Relaxed surfaces of WMn3O6 (R3)

Miller indices refer to the conventional cell with roughly a = 5.3 Å, c = 14.0 Å. A slab's termination, or an adsorbate's site, needn't be the most stable one. Unless it was free, the lattice is the bulk crystal's, which may come from another functional.

A (11-20) slab (18 Mn, 36 O and 6 W atoms), relaxed in r2SCAN with the first 20 atoms held:
60
Lattice="9.1402 0 0 -3.0467 9.3731 0 0 0 22.1577" pbc="T T F"
O 7.765 3.468 8.831
O 1.671 8.155 8.831
O 4.383 3.468 8.9
O -1.711 8.155 8.9
O 1.563 3.468 9.156
O 4.61 8.155 9.156
Mn 6.093 0.315 9.842
Mn 0 1.821 9.842
W 3.047 2.547 9.842
Mn 6.093 4.268 9.842
Mn 0 5.002 9.842
Mn 3.047 6.507 9.842
W 6.093 7.234 9.842
Mn 0 8.955 9.842
O 4.391 1.228 10.531
O -1.703 5.914 10.531
O 1.778 1.228 10.661
O 4.825 5.914 10.661
O 7.542 1.228 10.972
O 1.448 5.914 10.972
O -0.237 3.115 6.183
O 2.811 7.8 6.181
O 3.289 3.537 6.398
O 6.336 8.225 6.396
O 6.15 3.44 6.596
O 0.057 8.133 6.598
Mn 4.428 2.038 7.025
Mn 1.527 4.007 7.041
Mn -1.667 6.727 7.024
Mn 4.574 8.693 7.04
Mn 1.442 0.208 7.258
W 7.6 2.57 7.259
Mn 4.488 4.893 7.258
W 1.506 7.259 7.258
O 6.342 1.052 7.525
O 0.249 5.742 7.52
O -0.283 1.173 7.957
O 2.762 5.86 7.957
O 2.942 1.227 8.279
O 5.988 5.915 8.278
O 3.211 3.475 11.416
O 6.258 8.162 11.417
O 6.669 3.61 11.777
O 0.573 8.297 11.777
Mn 1.178 0.276 12.457
Mn 4.224 4.964 12.457
Mn 4.185 0.829 12.644
W 7.432 2.05 12.646
Mn 7.232 5.515 12.645
W 1.338 6.737 12.646
O -0.299 3.105 13.174
Mn 1.792 3.231 13.209
O 2.748 7.792 13.171
Mn 4.84 7.917 13.207
O 8.368 0.495 13.295
O 2.274 5.182 13.295
O 2.46 1.403 13.387
O 5.506 6.09 13.387
O 5.894 1.673 13.483
O -0.199 6.36 13.483

A (11-20) slab (18 Mn, 36 O and 6 W atoms), relaxed in r2SCAN with the first 20 atoms held:
60
Lattice="9.1402 0 0 -3.0467 9.3731 0 0 0 22.1577" pbc="T T F"
O 5.894 1.673 6.178
O -0.199 6.36 6.177
O 2.46 1.403 6.274
O 5.506 6.09 6.274
O 8.368 0.495 6.366
O 2.274 5.182 6.366
O -0.299 3.105 6.487
Mn 1.792 3.231 6.452
O 2.748 7.792 6.49
Mn 4.84 7.917 6.454
Mn 4.185 0.829 7.016
W 7.432 2.05 7.014
Mn 7.232 5.515 7.016
W 1.338 6.737 7.015
Mn 1.178 0.276 7.203
Mn 4.224 4.964 7.203
O 6.669 3.61 7.884
O 0.573 8.297 7.884
O 3.211 3.475 8.244
O 6.258 8.162 8.244
O 7.541 1.322 8.758
O 1.447 6.009 8.759
O 1.752 1.204 8.998
O 4.799 5.89 8.998
O 4.432 1.224 9.132
O -1.662 5.911 9.132
Mn 6.089 4.262 9.69
Mn -0.004 8.948 9.69
W 3.093 2.525 9.795
W 6.139 7.212 9.795
Mn 0.061 1.768 9.887
Mn 3.108 6.454 9.888
Mn 6.177 0.487 10.074
Mn 0.084 5.174 10.074
O 1.54 3.459 10.458
O 4.587 8.145 10.458
O 4.46 3.441 10.688
O 7.859 3.563 10.696
O -1.634 8.128 10.688
O 1.765 8.249 10.696
O 2.961 1.263 11.375
O 6.008 5.95 11.375
O -0.282 1.195 11.803
O 2.765 5.881 11.803
O 6.355 1.221 12.041
O 0.261 5.906 12.041
W 7.686 2.727 12.31
W 1.593 7.413 12.31
Mn 1.54 0.218 12.394
Mn 4.587 4.905 12.394
Mn 1.658 4.069 12.542
Mn 4.704 8.757 12.541
Mn 4.489 2.057 12.596
Mn -1.605 6.743 12.597
O 6.262 3.573 13.03
O 0.168 8.257 13.03
O 3.395 3.551 13.238
O 6.441 8.238 13.238
O -0.133 3.323 13.338
O 2.914 8.011 13.337

A (11-20) slab with OH added as an adsorbate (1 H, 18 Mn, 37 O and 6 W atoms, net moment 1 μB), relaxed in r2SCAN with the first 20 atoms held:
62
Lattice="9.1402 0 0 -3.0467 9.3731 0 0 0 22.1577" pbc="T T F"
O -0.237 3.115 6.18
O 2.811 7.8 6.177
O 3.289 3.537 6.395
O 6.336 8.225 6.393
O 6.15 3.44 6.593
O 0.057 8.133 6.595
Mn 4.428 2.038 7.022
Mn 1.527 4.007 7.038
Mn -1.667 6.727 7.021
Mn 4.574 8.693 7.037
Mn 1.442 0.208 7.255
W 7.6 2.57 7.256
Mn 4.488 4.893 7.255
W 1.506 7.259 7.255
O 6.342 1.052 7.521
O 0.249 5.742 7.517
O -0.283 1.173 7.954
O 2.762 5.86 7.954
O 2.942 1.227 8.276
O 5.988 5.915 8.275
O 7.777 3.525 8.81
O 1.688 8.181 8.834
O -1.617 8.012 8.942
O 4.387 3.413 8.98
O 1.471 3.392 9.171
O 4.588 8.111 9.199
Mn 6.092 0.398 9.523
Mn 0.021 5.067 9.519
Mn -0.014 1.79 9.82
W 3.032 2.462 9.831
Mn 3.142 6.522 9.769
Mn 6.071 4.212 9.908
W 6.143 7.152 9.887
Mn -0.041 8.859 9.97
O 4.349 1.118 10.487
O 1.68 1.1 10.578
O -1.685 5.79 10.555
O 7.325 1.513 10.712
O 4.803 5.901 10.67
O 1.415 5.982 10.738
O 6.296 8.153 11.407
O 3.054 3.288 11.459
O 5.96 3.517 11.779
O 0.52 8.23 11.851
Mn 1.011 0.453 12.394
Mn 4.528 4.86 12.441
W 7.104 2.079 12.521
W 1.463 6.671 12.469
Mn 4.12 0.7 12.608
Mn -1.717 5.412 12.823
O 2.878 7.746 12.912
O 8.215 0.612 13.039
O -0.982 3.392 13.118
O 2.562 5.165 13.062
Mn 4.919 7.911 13.098
O 2.427 1.43 13.298
Mn 2.331 3.28 13.295
O 5.707 6.149 13.383
O 5.708 1.525 13.488
O 0.089 6.168 13.485
O 1.719 3.393 14.964
H 1.481 4.305 15.177

A (11-20) slab with O added as an adsorbate (18 Mn, 37 O and 6 W atoms, net moment 2 μB), relaxed in r2SCAN with the first 20 atoms held:
61
Lattice="9.1402 0 0 -3.0467 9.3731 0 0 0 22.1577" pbc="T T F"
O -0.237 3.115 6.18
O 2.811 7.8 6.177
O 3.289 3.537 6.395
O 6.336 8.225 6.393
O 6.15 3.44 6.593
O 0.057 8.133 6.595
Mn 4.428 2.038 7.022
Mn 1.527 4.007 7.038
Mn -1.667 6.727 7.021
Mn 4.574 8.693 7.037
Mn 1.442 0.208 7.255
W 7.6 2.57 7.256
Mn 4.488 4.893 7.255
W 1.506 7.259 7.255
O 6.342 1.052 7.521
O 0.249 5.742 7.517
O -0.283 1.173 7.954
O 2.762 5.86 7.954
O 2.942 1.227 8.276
O 5.988 5.915 8.275
O 7.765 3.49 8.839
O 1.692 8.203 8.806
O 4.456 3.339 8.927
O -1.665 8.058 8.988
O 4.532 8.086 9.192
O 1.527 3.437 9.262
Mn 6.121 0.375 9.512
Mn -0.054 5.074 9.506
Mn 0.076 1.79 9.803
Mn 3.051 6.498 9.809
W 6.093 7.133 9.847
W 3.076 2.453 9.854
Mn 6.023 4.157 10.026
Mn 0.005 8.833 10.004
O 4.424 1.06 10.472
O -1.76 5.794 10.515
O 1.76 1.14 10.645
O 4.716 5.809 10.63
O 1.159 6.286 10.66
O 7.462 1.353 10.766
O 3.412 3.285 11.425
O 6.193 8.026 11.443
O 6.582 3.594 11.918
O 0.172 8.446 12.047
Mn 1.266 0.094 12.407
Mn 4.039 4.917 12.443
W 7.378 1.941 12.531
W 1.144 6.673 12.488
Mn 4.029 0.982 12.606
Mn 7.066 5.479 12.706
O 1.994 5.058 12.902
O 2.597 7.669 12.961
O 8.34 0.419 13.132
O -0.349 3.004 13.141
Mn 4.698 7.864 13.111
O 5.855 1.464 13.334
O 2.226 1.565 13.384
O 5.309 6.039 13.383
O -0.341 6.246 13.396
Mn 1.434 3.134 13.747
O 1.65 3.65 15.228

A (11-20) slab with O2H added as an adsorbate (1 H, 18 Mn, 38 O and 6 W atoms, net moment 1 μB), relaxed in r2SCAN with the first 20 atoms held:
63
Lattice="9.1402 0 0 -3.0467 9.3731 0 0 0 22.1577" pbc="T T F"
O -0.237 3.115 6.18
O 2.811 7.8 6.177
O 3.289 3.537 6.395
O 6.336 8.225 6.393
O 6.15 3.44 6.593
O 0.057 8.133 6.595
Mn 4.428 2.038 7.022
Mn 1.527 4.007 7.038
Mn -1.667 6.727 7.021
Mn 4.574 8.693 7.037
Mn 1.442 0.208 7.255
W 7.6 2.57 7.256
Mn 4.488 4.893 7.255
W 1.506 7.259 7.255
O 6.342 1.052 7.521
O 0.249 5.742 7.517
O -0.283 1.173 7.954
O 2.762 5.86 7.954
O 2.942 1.227 8.276
O 5.988 5.915 8.275
O 7.778 3.524 8.811
O 1.689 8.184 8.831
O -1.627 8.022 8.944
O 4.388 3.406 8.989
O 1.48 3.391 9.191
O 4.58 8.112 9.195
Mn 6.103 0.394 9.526
Mn 0.017 5.067 9.516
Mn -0.006 1.794 9.818
W 3.036 2.449 9.844
Mn 3.129 6.531 9.771
Mn 6.071 4.205 9.909
W 6.14 7.144 9.881
Mn -0.037 8.852 9.965
O 4.358 1.111 10.488
O -1.693 5.794 10.541
O 1.683 1.098 10.585
O 7.337 1.51 10.721
O 4.791 5.888 10.655
O 1.393 6.001 10.722
O 6.269 8.127 11.416
O 3.093 3.272 11.489
O 6.051 3.571 11.809
O 0.476 8.234 11.847
Mn 1.021 0.384 12.387
Mn 4.488 4.838 12.408
W 7.136 2.053 12.537
W 1.411 6.653 12.47
Mn 4.116 0.677 12.618
Mn 7.354 5.347 12.806
O 2.807 7.748 12.948
O 8.208 0.569 13.049
O 2.5 5.161 13.044
Mn 4.862 7.876 13.093
O -0.915 3.326 13.161
O 2.399 1.393 13.3
Mn 2.31 3.246 13.311
O 5.639 6.115 13.397
O 0.005 6.156 13.436
O 5.704 1.535 13.469
O 1.857 3.412 15.066
O 3.249 3.647 15.382
H 3.263 4.613 15.464

A (11-20) slab with O2H added as an adsorbate (1 H, 18 Mn, 38 O and 6 W atoms, net moment 1 μB), relaxed in r2SCAN with the first 20 atoms held:
63
Lattice="9.1402 0 0 -3.0467 9.3731 0 0 0 22.1577" pbc="T T F"
O -0.237 3.115 6.18
O 2.811 7.8 6.177
O 3.289 3.537 6.395
O 6.336 8.225 6.393
O 6.15 3.44 6.593
O 0.057 8.133 6.595
Mn 4.428 2.038 7.022
Mn 1.527 4.007 7.038
Mn -1.667 6.727 7.021
Mn 4.574 8.693 7.037
Mn 1.442 0.208 7.255
W 7.6 2.57 7.256
Mn 4.488 4.893 7.255
W 1.506 7.259 7.255
O 6.342 1.052 7.521
O 0.249 5.742 7.517
O -0.283 1.173 7.954
O 2.762 5.86 7.954
O 2.942 1.227 8.276
O 5.988 5.915 8.275
O 7.78 3.524 8.81
O 1.689 8.185 8.83
O -1.629 8.024 8.944
O 4.39 3.404 8.988
O 1.482 3.392 9.194
O 4.578 8.111 9.196
Mn 6.107 0.394 9.527
Mn 0.017 5.066 9.516
Mn -0.006 1.796 9.819
W 3.038 2.447 9.844
Mn 3.127 6.53 9.772
Mn 6.071 4.206 9.906
W 6.14 7.145 9.881
Mn -0.037 8.851 9.964
O 4.359 1.109 10.487
O -1.695 5.796 10.54
O 1.684 1.099 10.586
O 7.339 1.512 10.722
O 4.789 5.888 10.653
O 1.388 6.004 10.72
O 6.266 8.128 11.416
O 3.103 3.272 11.49
O 6.054 3.572 11.807
O 0.471 8.234 11.846
Mn 1.012 0.387 12.383
Mn 4.487 4.837 12.402
W 7.131 2.055 12.539
W 1.407 6.653 12.47
Mn 4.109 0.672 12.622
Mn 7.35 5.347 12.813
O 8.201 0.567 13.05
O 2.496 5.164 13.038
O 2.8 7.752 12.952
Mn 4.856 7.875 13.092
O -0.925 3.323 13.178
O 2.391 1.391 13.302
Mn 2.332 3.244 13.319
O 5.632 6.114 13.401
O 0 6.156 13.436
O 5.697 1.535 13.466
O 1.984 3.421 15.096
O 3.389 3.695 15.312
H 3.388 4.663 15.383

A (11-20) slab with OH added as an adsorbate (1 H, 18 Mn, 37 O and 6 W atoms, net moment 1 μB), relaxed in r2SCAN with the first 20 atoms held:
62
Lattice="9.1402 0 0 -3.0467 9.3731 0 0 0 22.1577" pbc="T T F"
O -0.237 3.115 6.18
O 2.811 7.8 6.177
O 3.289 3.537 6.395
O 6.336 8.225 6.393
O 6.15 3.44 6.593
O 0.057 8.133 6.595
Mn 4.428 2.038 7.022
Mn 1.527 4.007 7.038
Mn -1.667 6.727 7.021
Mn 4.574 8.693 7.037
Mn 1.442 0.208 7.255
W 7.6 2.57 7.256
Mn 4.488 4.893 7.255
W 1.506 7.259 7.255
O 6.342 1.052 7.521
O 0.249 5.742 7.517
O -0.283 1.173 7.954
O 2.762 5.86 7.954
O 2.942 1.227 8.276
O 5.988 5.915 8.275
O 7.776 3.499 8.839
O 1.617 8.193 8.822
O 4.418 3.355 8.962
O -1.614 8.008 8.987
O 1.49 3.391 9.213
O 4.647 8.129 9.158
Mn -0.056 5.074 9.482
Mn -0.035 1.82 9.796
W 3.046 2.432 9.814
W 6.083 7.135 9.839
Mn 6.039 0.04 9.934
Mn 6.07 4.153 9.945
Mn 3.018 6.399 9.87
Mn -0.072 8.847 10.034
O -1.716 5.746 10.519
O 4.27 1.099 10.577
O 1.636 1.15 10.634
O 4.796 5.796 10.586
O 7.224 1.58 10.738
O 1.156 6.042 10.748
O 3.223 3.406 11.418
O 2.917 7.846 11.415
O 6.246 8.028 11.461
O 6.078 3.763 12.013
O 0.334 8.392 12.079
Mn 1.039 0.279 12.422
Mn 4.336 4.756 12.36
W 1.327 6.819 12.435
W 7.197 2.042 12.524
Mn 7.156 5.542 12.598
Mn 3.932 0.971 12.746
Mn 4.426 7.865 12.8
O -0.575 3.188 12.919
Mn 1.603 3.394 12.944
O 8.125 0.515 13.025
O 2.508 5.291 12.961
O -0.098 6.06 13.206
O 5.26 6.045 13.258
O 2.166 1.561 13.376
O 5.717 1.617 13.446
O 2.373 7.773 13.891
H 2.42 7.278 14.718

A (11-20) slab with O added as an adsorbate (18 Mn, 37 O and 6 W atoms, net moment 2 μB), relaxed in r2SCAN with the first 20 atoms held:
61
Lattice="9.1402 0 0 -3.0467 9.3731 0 0 0 22.1577" pbc="T T F"
O -0.237 3.115 6.18
O 2.811 7.8 6.177
O 3.289 3.537 6.395
O 6.336 8.225 6.393
O 6.15 3.44 6.593
O 0.057 8.133 6.595
Mn 4.428 2.038 7.022
Mn 1.527 4.007 7.038
Mn -1.667 6.727 7.021
Mn 4.574 8.693 7.037
Mn 1.442 0.208 7.255
W 7.6 2.57 7.256
Mn 4.488 4.893 7.255
W 1.506 7.259 7.255
O 6.342 1.052 7.521
O 0.249 5.742 7.517
O -0.283 1.173 7.954
O 2.762 5.86 7.954
O 2.942 1.227 8.276
O 5.988 5.915 8.275
O 7.8 3.508 8.817
O 1.661 8.196 8.83
O 4.466 3.337 8.933
O -1.681 8.07 8.929
O 1.547 3.443 9.126
O 4.529 8.07 9.144
Mn 6.061 0.38 9.507
Mn -0.004 5.012 9.537
W 3.049 2.474 9.784
Mn 3.088 6.558 9.773
Mn 6.094 4.195 9.91
W 6.12 7.125 9.857
Mn -0.098 8.901 9.877
Mn -0.119 1.856 9.991
O 1.601 1.143 10.465
O 4.264 1.067 10.518
O -1.733 5.844 10.467
O 7.228 1.471 10.637
O 4.732 5.859 10.616
O 1.229 6.179 10.711
O 3.179 3.444 11.348
O 6.137 8.115 11.406
O -0.068 2.826 11.601
O 6.208 3.697 11.837
O 0.043 8.384 11.891
Mn 1.201 0.164 12.316
Mn 4.381 4.791 12.339
W 1.167 6.629 12.493
Mn 4.152 0.404 12.602
W 7.26 2.119 12.583
Mn 1.7 3.102 12.713
O 2.339 8.02 12.902
Mn 7.064 5.251 13.045
Mn 4.736 7.959 13.025
O 8.253 0.585 13.084
O 5.657 1.428 13.104
O 2.159 5.211 13.054
O 2.6 1.336 13.158
O -0.329 6.233 13.362
O 5.323 6.155 13.414
O 7.734 3.294 13.829

A (11-20) slab with O2H added as an adsorbate (1 H, 18 Mn, 38 O and 6 W atoms, net moment 1 μB), relaxed in r2SCAN with the first 20 atoms held:
63
Lattice="9.1402 0 0 -3.0467 9.3731 0 0 0 22.1577" pbc="T T F"
O -0.237 3.115 6.18
O 2.811 7.8 6.177
O 3.289 3.537 6.395
O 6.336 8.225 6.393
O 6.15 3.44 6.593
O 0.057 8.133 6.595
Mn 4.428 2.038 7.022
Mn 1.527 4.007 7.038
Mn -1.667 6.727 7.021
Mn 4.574 8.693 7.037
Mn 1.442 0.208 7.255
W 7.6 2.57 7.256
Mn 4.488 4.893 7.255
W 1.506 7.259 7.255
O 6.342 1.052 7.521
O 0.249 5.742 7.517
O -0.283 1.173 7.954
O 2.762 5.86 7.954
O 2.942 1.227 8.276
O 5.988 5.915 8.275
O 7.725 3.516 8.82
O 1.676 8.183 8.842
O 4.475 3.322 8.971
O -1.675 8.043 8.966
O 1.585 3.42 9.166
O 4.534 8.079 9.188
Mn 6.041 0.374 9.48
W 3.049 2.44 9.824
Mn 3.021 6.52 9.785
W 6.091 7.133 9.836
Mn -0.03 1.725 9.881
Mn 6.032 4.196 9.959
Mn -0.055 4.724 9.96
Mn -0.035 8.82 9.953
O 4.359 1.04 10.514
O 1.74 1.105 10.598
O -1.823 5.828 10.614
O 4.691 5.87 10.627
O 7.244 1.37 10.715
O 1.162 6.236 10.734
O 3.202 3.349 11.438
O 6.203 8.193 11.402
O -0.137 3.19 11.486
O 6.251 3.657 11.936
O -0.022 8.373 12.022
Mn 1.311 0.094 12.35
W 7.38 2.152 12.408
Mn 4.235 4.91 12.404
W 1.179 6.718 12.511
Mn 4.162 0.764 12.59
Mn 1.516 3.132 12.726
Mn 7.055 5.498 12.814
O 2.527 7.909 12.854
Mn 4.691 8.075 12.929
O 8.651 0.806 12.983
O 2.165 5.245 13.007
O 2.305 1.318 13.238
O 5.99 1.333 13.182
O 5.318 6.262 13.353
O -0.252 6.201 13.502
O 7.828 3.514 13.883
O 0.067 3.659 14.32
H 0.11 4.647 14.307

A (11-20) slab (18 Mn, 36 O and 6 W atoms), relaxed in r2SCAN with the first 20 atoms held:
60
Lattice="9.1402 0 0 -3.0467 9.3731 0 0 0 22.1577" pbc="T T F"
O -0.237 3.115 6.18
O 2.811 7.8 6.177
O 3.289 3.537 6.395
O 6.336 8.225 6.393
O 6.15 3.44 6.593
O 0.057 8.133 6.595
Mn 4.428 2.038 7.022
Mn 1.527 4.007 7.038
Mn -1.667 6.727 7.021
Mn 4.574 8.693 7.037
Mn 1.442 0.208 7.255
W 7.6 2.57 7.256
Mn 4.488 4.893 7.255
W 1.506 7.259 7.255
O 6.342 1.052 7.521
O 0.249 5.742 7.517
O -0.283 1.173 7.954
O 2.762 5.86 7.954
O 2.942 1.227 8.276
O 5.988 5.915 8.275
O 7.772 3.505 8.826
O 1.68 8.191 8.826
O 4.439 3.373 8.958
O -1.655 8.06 8.958
O 1.503 3.409 9.202
O 4.549 8.096 9.203
Mn 6.091 0.377 9.509
Mn -0.004 5.065 9.507
Mn 0.051 1.799 9.801
Mn 3.097 6.485 9.8
W 3.067 2.459 9.853
W 6.114 7.146 9.853
Mn 6.066 4.184 9.978
Mn -0.026 8.871 9.976
O 4.388 1.12 10.502
O -1.705 5.806 10.501
O 1.726 1.149 10.647
O 4.772 5.835 10.647
O 7.389 1.429 10.715
O 1.294 6.116 10.714
O 3.209 3.369 11.431
O 6.256 8.054 11.432
O 6.386 3.645 11.925
O 0.29 8.331 11.924
Mn 1.235 0.158 12.44
Mn 4.28 4.846 12.44
W 7.345 2 12.492
W 1.249 6.686 12.491
Mn 4.129 0.8 12.683
Mn 7.174 5.489 12.681
O -0.387 3.078 12.961
O 2.657 7.766 12.96
O 8.304 0.466 13.062
Mn 1.698 3.191 13.09
O 2.208 5.154 13.063
Mn 4.743 7.878 13.089
O 2.392 1.405 13.399
O 5.874 1.532 13.407
O 5.436 6.092 13.4
O -0.222 6.219 13.407
